Relaxed crystal structures

Ho6IrO12 (R-3), relaxed in r2SCAN:
{"group": "R-3", "cell": {"a": 9.7, "c": 9.258}, "sites": [["Ho", "18f", 0.0421, 0.2546, 0.6434], ["Ir", "3a", 0, 0, 0], ["O", "18f", 0.0327, 0.2233, 0.4005], ["O", "18f", 0.0402, 0.1866, 0.8885]]}

Ho6WN6F6 (R-3), relaxed in r2SCAN:
{"group": "R-3", "cell": {"a": 9.481, "c": 10.55}, "sites": [["Ho", "18f", 0.063, 0.2749, 0.6971], ["W", "3a", 0, 0, 0], ["F", "18f", 0.0362, 0.199, 0.383], ["N", "18f", 0.024, 0.1978, 0.8999]]}

Hf6WO6N6 (R-3), relaxed in r2SCAN:
{"group": "R-3", "cell": {"a": 9.258, "c": 8.919}, "sites": [["Hf", "18f", 0.0551, 0.2668, 0.6561], ["W", "3a", 0, 0, 0], ["O", "18f", 0.0349, 0.2145, 0.3958], ["N", "18f", 0.0346, 0.2024, 0.8865]]}

Ho6ReO12 (R-3), relaxed in r2SCAN:
{"group": "R-3", "cell": {"a": 9.71, "c": 9.237}, "sites": [["Ho", "18f", 0.0414, 0.2539, 0.6437], ["Re", "3a", 0, 0, 0], ["O", "18f", 0.0323, 0.2228, 0.4], ["O", "18f", 0.0375, 0.1847, 0.8892]]}

PbMo6O12 (R-3), relaxed in r2SCAN:
{"group": "R-3", "cell": {"a": 10.129, "c": 8.24}, "sites": [["Mo", "18f", 0.1675, 0.03, 0.6319], ["Pb", "3a", 0, 0, 0], ["O", "18f", 0.3138, 0.2251, 0.5169], ["O", "18f", 0.1305, 0.1725, 0.7733]]}

Sm6CrO12 (R-3), relaxed in r2SCAN:
{"group": "R-3", "cell": {"a": 9.897, "c": 9.53}, "sites": [["Sm", "18f", 0.0486, 0.2591, 0.6461], ["Cr", "3a", 0, 0, 0], ["O", "18f", 0.0376, 0.2264, 0.4036], ["O", "18f", 0.0411, 0.1748, 0.8931]]}

Lu6MoO12 (R-3), relaxed in r2SCAN:
{"group": "R-3", "cell": {"a": 9.615, "c": 9.14}, "sites": [["Lu", "18f", 0.0403, 0.2543, 0.6427], ["Mo", "3a", 0, 0, 0], ["O", "18f", 0.0307, 0.2212, 0.3984], ["O", "18f", 0.035, 0.1838, 0.8857]]}

Lu6TcO12 (R-3), relaxed in r2SCAN:
{"group": "R-3", "cell": {"a": 9.61, "c": 9.126}, "sites": [["Lu", "18f", 0.0409, 0.2543, 0.6436], ["Tc", "3a", 0, 0, 0], ["O", "18f", 0.0313, 0.2217, 0.3989], ["O", "18f", 0.0362, 0.1853, 0.8872]]}
